Relaxed structures from a DFT study of an N vacancy near the interface of Si3N4 on the polar faces of Al0.25Ga0.75N

They can include metastable forms and reference structures, such as a clean host or a free molecule. Learned potentials proposed many of the starting structures, and made any amorphous part.

A periodic cell (Al20Ga55H21N145Si50, charge -1), relaxed in HSE06:
291
Lattice="11.4786 0 0 -0.4415 11.4701 0 -0.3003 -0.2072 23.7841" pbc="T T T"
H 7.468 10.412 0.022
N 10.222 1.195 0.449
N 0.104 6.568 0.495
N 0.949 3.422 0.723
N 9.239 4.4 0.652
N 7.056 1.986 0.819
N 6.162 5.077 0.801
N 2.179 8.883 0.834
N 10.626 9.676 0.815
N 4.342 11.086 0.801
N 1.728 0.422 0.892
N 8.373 7.384 0.916
N 5.297 8.057 0.936
N 4.009 2.726 0.977
N 3.176 5.788 0.978
N 7.533 10.436 1.025
Ga 8.827 2.488 1.164
Al 0.452 1.656 1.27
Ga 11.071 4.766 1.25
Ga 1.842 7.024 1.339
Ga 10.216 7.83 1.3
Al 9.315 10.985 1.32
Ga 6.591 0.285 1.419
Ga 7.933 5.581 1.437
Al 0.906 10.196 1.39
Ga 3.437 0.913 1.46
Ga 5.824 3.229 1.451
Ga 2.689 4.074 1.516
Al 4.83 6.285 1.482
Ga 7.053 8.643 1.529
Ga 3.951 9.334 1.502
N 0.415 1.742 3.226
N 8.851 2.507 3.236
N 11.044 4.808 3.216
N 9.287 10.928 3.24
N 10.168 7.829 3.272
N 0.918 10.083 3.305
N 6.576 0.204 3.376
N 3.539 0.954 3.408
N 5.745 3.333 3.406
N 2.639 4.055 3.447
N 7.895 5.55 3.367
N 4.882 6.334 3.398
N 1.787 7.108 3.352
N 7.004 8.615 3.446
N 3.945 9.321 3.428
Ga 1.73 0.449 3.909
Ga 10.155 1.243 3.915
Ga 7.074 2.01 3.926
Ga 0.854 3.502 3.937
Ga 9.278 4.274 3.904
Al 3.094 5.835 3.926
Ga 0.02 6.571 3.941
Ga 10.605 9.637 3.909
Ga 3.976 2.754 3.996
Al 6.158 5.067 3.987
Ga 8.391 7.344 3.96
Al 5.271 8.085 4.014
Al 2.183 8.85 3.981
Ga 7.507 10.435 3.961
Ga 4.395 11.142 4.036
N 1.73 0.458 5.887
N 10.14 1.223 5.881
N 7.033 1.953 5.906
N 3.94 2.748 5.939
N 0.813 3.535 5.904
N 9.3 4.297 5.876
N 6.152 5.049 5.872
N 3.039 5.846 5.853
N 0.007 6.544 5.91
N 8.377 7.361 5.904
N 5.233 8.132 5.895
N 2.198 8.849 5.888
N 10.577 9.644 5.868
N 7.462 10.453 5.919
N 4.407 11.127 5.99
Al 6.587 0.211 6.528
Ga 0.42 1.734 6.547
Ga 8.807 2.497 6.496
Ga 5.714 3.257 6.528
Ga 2.605 4.048 6.507
Al 11.022 4.794 6.505
Ga 7.924 5.555 6.483
Ga 4.813 6.322 6.512
Al 1.752 7.09 6.476
Ga 10.156 7.865 6.512
Ga 7.017 8.643 6.497
Al 3.928 9.362 6.515
Ga 0.866 10.143 6.536
Ga 9.251 10.913 6.527
Ga 3.489 0.962 6.556
N 6.559 0.213 8.434
N 8.782 2.499 8.446
N 11.015 4.787 8.406
N 7.853 5.55 8.424
N 1.743 7.093 8.371
N 6.966 8.624 8.444
N 3.94 9.326 8.408
N 3.444 0.998 8.521
N 0.438 1.698 8.521
N 5.655 3.282 8.489
N 2.631 4.006 8.474
N 4.847 6.313 8.474
N 10.128 7.907 8.46
N 0.866 10.188 8.511
N 9.233 10.911 8.486
Ga 9.222 4.307 9.018
Al 6.128 5.031 9.043
Ga -0.021 6.599 9.017
Ga 8.335 7.357 9.004
Al 5.24 8.087 9.022
Ga 10.107 1.232 9.1
Ga 7.002 1.996 9.085
Al 3.918 2.757 9.094
Ga 0.863 3.514 9.121
Ga 3.038 5.813 9.081
Ga 2.17 8.854 9.101
Ga 7.447 10.406 9.079
Ga 4.33 11.131 9.057
Al 1.736 0.451 9.157
Ga 10.578 9.689 9.18
N 9.201 4.311 10.942
N 6.133 4.999 10.939
N -0.019 6.639 10.941
N 8.344 7.382 10.914
N 5.21 8.082 10.91
N 10.071 1.292 11.046
N 3.907 2.766 10.997
N 2.964 5.84 11.031
N 7.43 10.409 11.045
N 4.268 11.043 10.998
N 1.691 0.449 11.078
N 7.04 1.977 11.059
N 0.822 3.495 11.118
N 2.176 8.805 11.069
N 10.558 9.753 11.203
Ga 10.97 4.862 11.522
Ga 6.464 0.166 11.597
Al 0.358 1.705 11.636
Al 8.787 2.578 11.568
Ga 5.672 3.229 11.629
Ga 7.865 5.62 11.57
Ga 4.784 6.266 11.553
Ga 10.095 7.899 11.598
Ga 6.979 8.592 11.558
Al 3.923 9.261 11.594
Ga 3.478 0.965 11.695
Al 1.665 7.071 11.671
Ga 2.603 4.055 11.779
Ga 9.128 11.026 11.752
Ga 0.941 10.117 11.862
H 0.246 1.5 13.213
H 3.688 1.122 13.279
N 6.066 0.025 13.428
N 8.917 2.948 13.372
N 10.777 5.199 13.444
N 6.946 8.272 13.442
N 8.058 5.77 13.485
N 4.987 6.096 13.454
N 1.361 7.164 13.538
N 9.96 7.814 13.489
N 4.027 8.687 13.544
N 5.543 3.14 13.736
N 2.921 4.276 13.659
N 8.985 0.006 13.804
N 1.546 9.842 13.81
H -0.042 4.535 13.88
Si 9.131 4.567 13.92
H 4.237 9.617 13.937
H 6.51 3.393 13.963
Si 8.363 7.412 14.003
Si 5.454 7.612 14.036
Si -0.245 6.841 14.108
Si 4.517 4.651 14.223
H 0.421 2.648 14.304
Si 2.349 8.354 14.311
H 9.285 10.99 14.36
Si 5.575 1.354 14.462
Si 6.922 11.2 14.499
Si 8.806 1.731 14.559
N 0.52 3.393 15.001
N 7.23 1.398 15.149
Si 2.138 3.907 15.126
Si 0.866 10.605 15.111
N 1.494 0.805 15.397
N 10.638 10.651 15.513
N 9.174 4.317 15.585
N 10.075 1.839 15.734
N 3.322 2.741 15.716
N 5.636 7.669 15.743
N 8.415 7.862 15.707
N 4.618 0.482 15.773
N 6.546 10.195 15.803
N -0.43 6.789 15.853
Si 10.581 3.455 16.022
N 4.652 4.835 15.955
N 2.76 8.062 15.998
Si -0.139 0.806 16.122
Si 2.985 1.184 16.17
H 9.005 5.101 16.198
N 1.9 5.263 16.241
Si 6.982 8.596 16.293
Si 9.762 7.584 16.736
Si 4.318 7.943 16.741
N 1.232 10.019 16.747
Si 5.213 10.88 16.794
Si 4.475 3.35 16.857
H 6.371 2.077 16.992
Si 0.445 5.754 17.001
Si 3.383 5.397 17.064
Si -0.419 10.202 17.141
N 4.183 9.586 17.382
N 11.031 4.21 17.462
Si 2.454 9.172 17.467
N 5.614 2.371 17.612
H 6.78 6.042 17.647
N -0.198 0.323 17.839
N 2.565 1.341 17.829
N 10.244 8.917 17.773
N 9.362 6.43 17.922
N 3.999 6.717 17.939
N 6.989 8.767 18.003
N 6.727 0.124 18.07
N 3.421 4.003 18.061
H 1.943 0.636 18.197
N 0.557 6.768 18.419
Si 7.883 6.003 18.621
Si 7.266 10.358 18.735
Si 2.638 2.721 18.842
N 9.562 2.216 18.866
Si 9.995 3.89 18.889
Si 5.805 1.309 19.062
Si 10.255 0.682 19.214
H 8.591 2.224 19.159
N 8.31 4.46 19.211
Si 10.525 6.518 19.215
N 2.038 8.886 19.205
N 8.883 10.66 19.289
Si 10.029 9.296 19.472
Si 6.414 8.12 19.57
Si 4.207 6.285 19.665
Si 1.551 7.282 19.781
N 4.865 -0.019 19.881
N 1.266 3.024 19.864
N 10.893 4.983 19.904
N 3.79 2.334 20.031
N 5.353 4.937 20.01
N 2.509 5.868 20.084
N 7.44 6.867 20.061
N 4.805 7.929 20.127
N 6.381 2.532 20.248
N 9.838 7.77 20.16
N 6.539 9.744 20.172
Si 7.061 4.134 20.326
Si 1.076 4.66 20.421
N -0.117 9.903 20.428
N 1.997 0.406 20.513
Si 1.613 10.128 20.461
Si 4.885 3.405 20.652
Si 4.679 9.754 20.668
Si 3.652 0.789 20.75
N 10.793 0.885 20.92
H -0.505 10.726 20.915
Si 0.852 1.666 20.998
Si 8.646 7.316 21.314
N 0.651 7.293 21.379
H 0.053 8.117 21.36
N 3.04 9.942 21.546
Si 7.151 10.008 21.785
N 8.254 0.147 22.049
N 7.236 4.572 22.021
N 9.426 2.901 22.105
N 0.818 4.694 22.133
H 7.441 0.737 22.246
N 9.542 5.982 22.19
N 8.089 8.655 22.176
Si 9.607 1.277 22.27
N 4.62 3.695 22.319
N 5.428 10.106 22.268
N 3.988 1.004 22.422
Si -0.164 6.099 22.465
H 5.26 6.251 22.497
Si 8.847 4.354 22.631
Si 1.226 3.149 22.822
Si 5.742 4.892 22.829
Si 3.997 10.862 22.834
Si 3.555 2.567 23.04
H 1.958 8.679 23.598
H 10.287 9.474 23.577
H 8.005 7.345 23.69
H 5.017 7.896 23.701

A periodic cell (Al40Ga110H42N291Si100, charge +1), relaxed in HSE06:
583
Lattice="11.0371 11.4701 0 -11.9201 11.4701 0 -0.3003 -0.2072 23.7841" pbc="T T T"
H 7.311 10.349 0.016
H -4.248 10.397 0.008
N -1.773 12.68 0.444
N 9.736 12.663 0.437
N 0.057 6.596 0.514
N -0.382 18.108 0.548
N -5.229 13.544 0.637
N 0.787 3.437 0.683
N -2.309 4.414 0.673
N -2.732 15.892 0.659
N 2.122 8.891 0.834
N -0.927 9.675 0.812
N -7.169 11.027 0.796
N 4.29 11.082 0.765
N 6.54 13.455 0.788
N 3.385 14.182 0.826
N 0.317 14.993 0.828
N 5.641 16.504 0.761
N -5.736 16.577 0.809
N 1.689 20.367 0.848
N -1.334 21.181 0.819
N 3.149 5.802 0.92
N -3.175 7.388 0.907
N -6.23 8.038 0.922
N 5.259 8.076 0.909
N -10.238 11.91 0.878
N 1.172 11.885 0.946
N -7.854 14.173 0.898
N -3.573 18.893 0.923
N 7.472 10.439 1.006
N -4.037 10.48 0.992
N 2.664 17.279 0.968
Ga -3.22 13.995 1.134
Ga 8.293 13.97 1.227
Al 0.409 1.658 1.302
Ga 2.649 4.045 1.273
Ga -0.484 4.82 1.331
Ga 1.809 7.027 1.344
Ga -1.328 7.838 1.316
Al -2.237 10.965 1.307
Al 9.251 10.98 1.314
Al -0.049 13.156 1.344
Ga -1.74 19.36 1.341
Ga -3.646 5.582 1.436
Al 4.792 6.315 1.444
Al -10.612 10.216 1.399
Al 0.831 10.181 1.409
Ga -5.443 11.747 1.447
Ga 6.086 11.753 1.417
Ga -8.53 12.39 1.421
Ga 2.905 12.365 1.428
Ga 5.242 14.666 1.39
Ga -0.941 16.346 1.396
Ga 1.357 18.521 1.391
Ga -4.491 8.651 1.529
Ga 7.001 8.656 1.548
Ga -7.582 9.296 1.528
Ga 3.894 9.34 1.493
Ga 2.147 15.565 1.458
Ga -4.005 17.113 1.478
Al 4.328 17.736 1.463
Ga -6.2 14.892 1.7
N 0.366 1.745 3.227
N -2.259 10.934 3.218
N 9.232 10.941 3.23
N -3.19 13.979 3.151
N 8.351 13.984 3.236
N 2.596 4.037 3.296
N -0.493 4.825 3.251
N 1.745 7.102 3.34
N -1.37 7.832 3.275
N 0.859 10.071 3.316
N -0.102 13.232 3.257
N 5.218 14.794 3.349
N -0.959 16.314 3.305
N -1.799 19.326 3.297
N 0.435 21.563 3.309
N -3.649 5.55 3.357
N -6.649 6.331 3.38
N 4.843 6.338 3.368
N -4.529 8.626 3.438
N -7.576 9.322 3.442
N 3.896 9.325 3.415
N -5.395 11.711 3.364
N 6.08 11.679 3.364
N -8.421 12.429 3.377
N 3.04 12.427 3.373
N 2.132 15.526 3.403
N -4.071 17.043 3.39
N 1.295 18.586 3.38
N 6.956 8.622 3.455
N -6.218 14.835 3.539
Ga -1.373 1.249 3.924
Ga 0.83 3.514 3.913
Ga -2.261 4.285 3.922
Al 3.048 5.81 3.877
Ga -0.931 9.638 3.919
Ga -10.229 11.925 3.916
Ga 1.235 11.914 3.907
Ga -1.841 12.714 3.905
Ga 6.557 13.487 3.92
Ga -2.719 15.752 3.936
Al 2.604 17.299 3.927
Ga -1.359 21.135 3.928
Ga -0.023 6.59 3.958
Ga -3.144 7.343 3.966
Al -6.255 8.076 4.022
Al 5.218 8.094 4.015
Al 2.139 8.845 3.983
Ga -4.026 10.437 3.966
Ga 7.455 10.448 3.97
Ga -7.142 11.147 4.045
Ga 4.339 11.149 4.03
Ga -4.906 13.476 4.008
Ga -8.045 14.228 4.002
Ga 3.461 14.224 3.985
Ga 0.364 14.99 3.964
Al 5.652 16.524 3.973
Ga -0.471 18.08 3.999
Ga -3.567 18.844 3.995
Al 1.696 20.33 4.004
Al -5.802 16.599 4.054
N 3.005 5.833 5.819
N 2.56 17.313 5.85
N -1.374 1.231 5.878
N 0.787 3.543 5.88
N -2.219 4.3 5.875
N -5.368 5.041 5.855
N -0.028 6.552 5.912
N -3.142 7.362 5.901
N -6.281 8.129 5.897
N 5.194 8.134 5.892
N 2.163 8.847 5.885
N -9.314 8.855 5.901
N -0.947 9.651 5.868
N -4.061 10.46 5.912
N 7.426 10.459 5.919
N -10.22 11.935 5.885
N 1.247 11.929 5.879
N -1.835 12.704 5.862
N -4.925 13.426 5.94
N 6.549 13.429 5.891
N -8.026 14.224 5.935
N 3.453 14.219 5.924
N 0.333 15.012 5.914
N -2.669 15.759 5.886
N -5.802 16.54 5.911
N -0.472 18.028 5.944
N -3.575 18.84 5.925
N -1.376 21.128 5.878
N -7.105 11.133 5.988
N 4.366 11.132 5.979
Ga 0.389 1.744 6.545
Ga -2.713 2.5 6.499
Ga 2.566 4.055 6.522
Al -0.488 4.796 6.5
Ga -3.598 5.555 6.486
Ga -6.7 6.317 6.516
Ga 4.762 6.334 6.53
Al 1.724 7.085 6.472
Ga -1.361 7.867 6.519
Ga -4.498 8.643 6.506
Ga 6.977 8.651 6.511
Al -7.581 9.364 6.527
Al 3.892 9.367 6.519
Ga 0.83 10.142 6.538
Ga -2.268 10.918 6.533
Ga 9.215 10.923 6.539
Al 6.106 11.686 6.528
Ga -0.062 13.205 6.545
Ga -3.148 13.969 6.536
Ga -6.254 14.742 6.547
Ga 5.229 14.727 6.528
Ga 2.13 15.52 6.521
Al -0.935 16.269 6.521
Ga -4.027 17.039 6.519
Al 1.283 18.564 6.494
Ga -1.797 19.353 6.541
Ga -10.644 10.152 6.552
Al -5.372 11.677 6.555
Ga -8.466 12.437 6.573
Ga 3.007 12.434 6.558
N -2.72 2.5 8.442
N -0.483 4.785 8.399
N -3.648 5.551 8.421
N 1.728 7.088 8.366
N -4.53 8.627 8.447
N -7.554 9.33 8.415
N 3.921 9.327 8.408
N -5.382 11.684 8.449
N 6.094 11.685 8.431
N -0.93 16.259 8.416
N -4.084 17.024 8.446
N 1.286 18.565 8.382
N 0.419 1.702 8.516
N 2.611 4.007 8.48
N -6.65 6.314 8.473
N 4.821 6.316 8.483
N -1.371 7.906 8.46
N 6.944 8.625 8.452
N -10.631 10.193 8.52
N 0.845 10.186 8.509
N -2.268 10.915 8.485
N 9.213 10.915 8.49
N -8.494 12.471 8.529
N 2.979 12.469 8.518
N -0.029 13.167 8.516
N -3.16 13.971 8.467
N -6.288 14.754 8.499
N 5.19 14.752 8.484
N 2.169 15.476 8.479
N -1.811 19.384 8.479
Ga -2.276 4.307 9.018
Al -5.369 5.03 9.046
Ga -0.038 6.597 9.015
Ga -3.162 7.356 9.01
Al -6.254 8.088 9.029
Al 5.22 8.091 9.035
Ga -2.716 15.78 9.043
Ga -0.478 18.072 9.028
Ga -3.603 18.834 9.024
Ga -1.39 1.236 9.103
Ga 0.843 3.514 9.129
Ga 3.017 5.812 9.097
Ga -9.324 8.857 9.112
Ga 2.152 8.851 9.101
Ga -4.049 10.406 9.093
Ga 7.427 10.41 9.084
Ga -7.169 11.131 9.076
Ga 4.309 11.132 9.06
Ga -1.83 12.701 9.115
Ga -4.939 13.468 9.105
Ga 6.54 13.468 9.085
Al -8.023 14.229 9.111
Al 3.456 14.226 9.098
Ga 0.402 14.982 9.127
Al -5.812 16.505 9.057
Ga 2.581 17.284 9.09
Ga -0.92 9.689 9.182
Al -10.203 11.925 9.167
Al 1.274 11.92 9.159
Ga -1.359 21.167 9.194
N -2.283 4.309 10.942
N -5.35 4.997 10.939
N -0.02 6.636 10.94
N -3.137 7.378 10.918
N -6.268 8.083 10.916
N 5.208 8.079 10.921
N -3.579 18.85 10.93
N -1.411 1.292 11.047
N 2.961 5.834 11.044
N 7.428 10.407 11.047
N -7.213 11.045 11.014
N 4.263 11.042 11
N -8.018 14.234 11.01
N 3.461 14.231 10.997
N -2.722 15.78 10.962
N -5.792 16.467 10.951
N 2.523 17.311 11.036
N -0.459 18.11 10.951
N 0.819 3.492 11.126
N -9.302 8.807 11.078
N 2.174 8.8 11.07
N -4.049 10.409 11.055
N -10.234 11.922 11.087
N 1.243 11.917 11.082
N -1.852 12.761 11.055
N -4.883 13.448 11.073
N 6.595 13.446 11.055
N 0.379 14.964 11.123
N -0.924 9.749 11.203
N -1.364 21.224 11.21
Ga -0.513 4.861 11.522
Ga -0.948 16.333 11.53
Al 0.352 1.704 11.646
Al -2.694 2.576 11.57
Ga -3.618 5.615 11.575
Ga -6.695 6.268 11.556
Ga 4.779 6.264 11.566
Ga -1.382 7.894 11.599
Ga -4.496 8.591 11.565
Ga 6.978 8.593 11.568
Al -7.554 9.261 11.604
Al 3.921 9.259 11.601
Ga -5.457 11.635 11.607
Ga 6.021 11.634 11.59
Al -0.086 13.175 11.645
Al -3.133 14.045 11.587
Ga -6.253 14.697 11.64
Ga 5.227 14.695 11.624
Ga -4.059 17.087 11.586
Ga -1.823 19.369 11.605
Al 1.664 7.067 11.673
Ga -8.448 12.434 11.713
Ga 3.032 12.433 11.698
Al 1.228 18.543 11.677
Ga 2.601 4.051 11.795
Ga -2.348 11.023 11.758
Ga 9.128 11.025 11.753
Ga 2.164 15.525 11.777
Ga -10.537 10.119 11.868
Ga 0.94 10.111 11.859
H 0.241 1.494 13.226
H -0.2 12.978 13.224
H -8.226 12.587 13.296
H 3.265 12.588 13.282
N -2.544 2.939 13.377
N -0.688 5.19 13.448
N -5.83 11.497 13.443
N 5.648 11.486 13.423
N -2.978 14.414 13.392
N -3.405 5.763 13.489
N -6.468 6.101 13.454
N 4.999 6.087 13.466
N 1.383 7.146 13.545
N -1.495 7.805 13.492
N -4.506 8.274 13.453
N 6.966 8.265 13.454
N -1.122 16.671 13.455
N -3.845 17.233 13.5
N 0.945 18.638 13.548
N -1.939 19.282 13.496
N -7.427 8.688 13.555
N 4.046 8.675 13.555
N 2.946 4.253 13.678
N 5.128 14.604 13.728
N 2.51 15.749 13.654
N -9.905 9.848 13.818
N 1.568 9.822 13.809
N -2.905 11.478 13.816
N 8.57 11.468 13.805
N -6.355 14.602 13.752
H -0.023 4.527 13.873
Si -2.333 4.559 13.923
H -7.216 9.621 13.943
H 4.253 9.607 13.946
H 6.099 14.854 13.942
Si -2.766 16.035 13.933
H -0.457 16.008 13.88
Si -3.091 7.404 14.004
Si -5.997 7.612 14.042
Si 5.476 7.601 14.044
H -5.385 14.857 13.966
Si -3.534 18.875 14.006
Si -0.224 6.83 14.111
Si -0.66 18.315 14.112
Si -7.379 16.11 14.235
Si 4.111 16.119 14.212
H 0.443 2.645 14.304
Si 2.373 8.335 14.313
H 0.015 14.12 14.302
Si 1.935 19.828 14.318
H -2.165 10.984 14.365
H 9.312 10.978 14.355
Si -4.525 11.198 14.502
Si 6.947 11.185 14.489
Si -6.315 12.823 14.477
Si 5.161 12.817 14.451
Si -3.08 13.199 14.578
Si 8.39 13.19 14.56
N 0.545 3.383 15.009
N 0.119 14.861 15.005
Si 2.166 3.885 15.142
Si -10.573 10.618 15.118
Si 0.897 10.601 15.103
N 6.813 12.853 15.15
Si 1.736 15.38 15.12
N -4.658 12.862 15.17
N -10.391 12.286 15.43
N 1.085 12.273 15.372
N -0.807 10.653 15.524
N -1.243 22.127 15.524
N -2.285 4.313 15.591
N -2.707 15.791 15.601
N -3.023 7.849 15.712
N 2.928 14.216 15.704
N -3.468 19.32 15.713
N -1.39 1.834 15.76
N 5.673 7.641 15.755
N -5.802 7.662 15.754
N -4.891 10.185 15.803
N 6.573 10.171 15.788
N -7.264 11.947 15.8
N 4.209 11.941 15.767
N -1.814 13.314 15.773
N -8.567 14.201 15.754
N -0.395 6.777 15.863
N 4.261 16.307 15.946
N -0.827 18.269 15.864
Si -0.874 3.454 16.02
N 2.794 8.032 16.008
N -8.679 8.068 16.012
Si -1.291 14.936 16.023
N -7.234 16.293 15.973
Si -0.109 0.811 16.136
Si -0.534 12.278 16.129
Si 2.579 12.655 16.137
H -2.449 5.104 16.196
Si -8.899 12.644 16.212
H -2.866 16.584 16.205
N 1.508 16.735 16.244
N 1.936 5.235 16.268
Si -4.451 8.589 16.29
Si 7.017 8.579 16.287
Si -1.679 7.575 16.742
Si -7.119 7.942 16.747
Si 4.359 7.916 16.75
N 1.278 10.019 16.741
Si -2.117 19.06 16.736
N -10.196 10.032 16.757
Si -6.214 10.866 16.789
Si 5.25 10.86 16.773
Si 4.089 14.818 16.84
H 5.96 13.518 16.926
Si -7.403 14.81 16.875
Si 0.479 5.738 17.003
H -5.527 13.523 16.97
Si 2.998 16.871 17.049
Si 0.06 17.241 17.002
Si 3.419 5.376 17.082
Si -0.372 10.194 17.14
Si -0.809 21.675 17.144
Si 2.496 9.152 17.441
N -7.237 9.581 17.397
N 4.227 9.566 17.377
N -0.426 4.204 17.465
Si -8.971 9.185 17.47
N -0.836 15.699 17.463
N -6.255 13.828 17.622
N 5.239 13.83 17.581
H -4.684 6.073 17.706
H -5.106 17.521 17.697
N -1.179 8.907 17.782
N 2.136 12.835 17.78
N -1.626 20.391 17.774
N -0.157 0.318 17.86
N -2.086 6.426 17.939
N -0.584 11.78 17.852
N -9.31 12.793 17.887
N -2.507 17.915 17.939
N 3.6 18.183 17.948
N 4.04 6.691 17.962
N 7.05 8.749 18.003
N -4.401 8.77 18.007
N 6.373 11.584 18.03
N 3.484 3.992 18.105
N -5.103 11.586 18.056
N 3.049 15.484 18.057
H -10.007 12.13 18.198
H 1.579 12.099 18.184
N 0.6 6.73 18.438
H 8.267 13.628 18.439
N 0.176 18.247 18.439
H -3.138 13.627 18.477
Si -3.975 17.473 18.639
Si -3.559 6.009 18.654
Si 7.327 10.343 18.721
Si -4.112 10.361 18.726
Si 2.227 14.208 18.787
N -1.877 2.21 18.92
Si -1.454 3.891 18.89
Si -9.221 14.181 18.888
Si -1.833 15.371 18.895
Si -6.033 12.738 19.035
Si 5.443 12.752 19.013
N -2.254 13.687 18.975
N -3.147 4.445 19.206
Si -0.915 6.5 19.22
N 2.094 8.836 19.182
N -9.371 8.904 19.22
Si 9.853 12.15 19.237
N -3.544 15.903 19.166
Si -1.339 18.005 19.22
N -2.501 10.67 19.332
N 8.934 10.657 19.314
Si -1.552 12.152 19.261
Si -1.372 9.29 19.479
Si -1.824 20.783 19.463
Si -4.986 8.134 19.565
Si 6.485 8.104 19.569
Si 4.266 6.257 19.677
Si 3.819 17.759 19.665
Si 1.598 7.252 19.783
N 4.527 11.396 19.817
N 0.864 14.518 19.826
Si 1.168 18.78 19.796
N 1.327 3.014 19.923
N -0.559 4.961 19.919
N -6.998 11.429 19.862
N -0.978 16.469 19.928
N 3.372 13.758 19.965
N 4.957 16.386 20.025
N 2.556 5.845 20.134
N -3.987 6.878 20.107
N -6.595 7.936 20.11
N 4.883 7.895 20.134
N -8.086 13.807 20.102
N -6.483 16.368 20.07
N 2.115 17.359 20.13
N -4.406 18.329 20.098
N -1.576 7.764 20.162
N 6.607 9.732 20.166
N -4.848 9.768 20.168
N -5.457 13.932 20.242
N 5.94 13.965 20.229
N -2.008 19.266 20.168
Si -4.405 4.074 20.292
Si -4.761 15.523 20.28
N -0.037 9.88 20.445
Si 1.702 10.059 20.418
N 1.687 11.789 20.35
N -0.478 21.417 20.396
Si 1.118 4.656 20.463
Si -9.78 10.13 20.493
Si 0.696 16.152 20.463
Si -6.706 9.734 20.647
Si 4.757 9.72 20.65
Si 3.319 12.2 20.647
Si 4.435 14.842 20.61
N -9.819 11.883 20.7
Si -6.943 14.829 20.681
Si -8.146 12.263 20.804
N -0.635 0.904 20.95
Si 0.688 13.078 20.894
H -0.876 22.207 20.918
Si 0.931 1.674 21.048
H -0.396 10.69 20.961
N -0.929 12.413 20.984
Si -2.775 7.372 21.316
Si -3.213 18.859 21.312
N 0.692 7.31 21.398
H 0.136 8.164 21.363
N 0.273 18.874 21.414
H -0.3 19.714 21.355
N 3.113 9.877 21.516
N -8.34 9.892 21.56
H -4.323 12.381 21.693
Si -4.205 10.067 21.765
Si 7.215 10.064 21.765
N -4.198 4.373 22.031
N 7.831 11.723 22.014
N -3.555 11.757 21.956
N -4.444 15.829 22.003
N 0.748 4.731 22.164
N -1.945 6.012 22.207
N 8.185 8.738 22.176
N -3.237 8.751 22.176
N 0.351 16.316 22.183
N -2.322 17.541 22.22
N -1.562 3.017 22.326
N -5.924 10.033 22.272
N 5.495 10.107 22.258
H 7.015 12.268 22.304
N 3.618 12.404 22.325
Si -2.113 12.733 22.336
Si 9.248 12.707 22.334
N 4.035 15.118 22.262
H -6.113 6.159 22.406
H 5.599 6.191 22.414
N -7.583 12.359 22.423
N 1.228 13.765 22.387
N -1.777 14.513 22.369
N -7.015 15.036 22.384
Si -0.169 6.174 22.483
Si -0.568 17.739 22.504
Si 0.199 3.208 22.727
Si -2.599 4.413 22.683
Si -2.871 15.912 22.666
Si -7.378 10.711 22.837
Si 4.028 10.817 22.798
Si 5.268 16.245 22.789
Si -5.948 16.297 22.82
Si 2.974 13.876 22.89
Si -0.048 14.829 22.887
Si -7.068 13.644 23.348
H 1.897 8.681 23.598
H -1.277 9.445 23.574
H 1.473 20.137 23.614
H -1.69 20.954 23.582
H -3.527 7.339 23.681
H -6.514 7.88 23.687
H 4.99 7.939 23.675
H -3.928 18.852 23.696
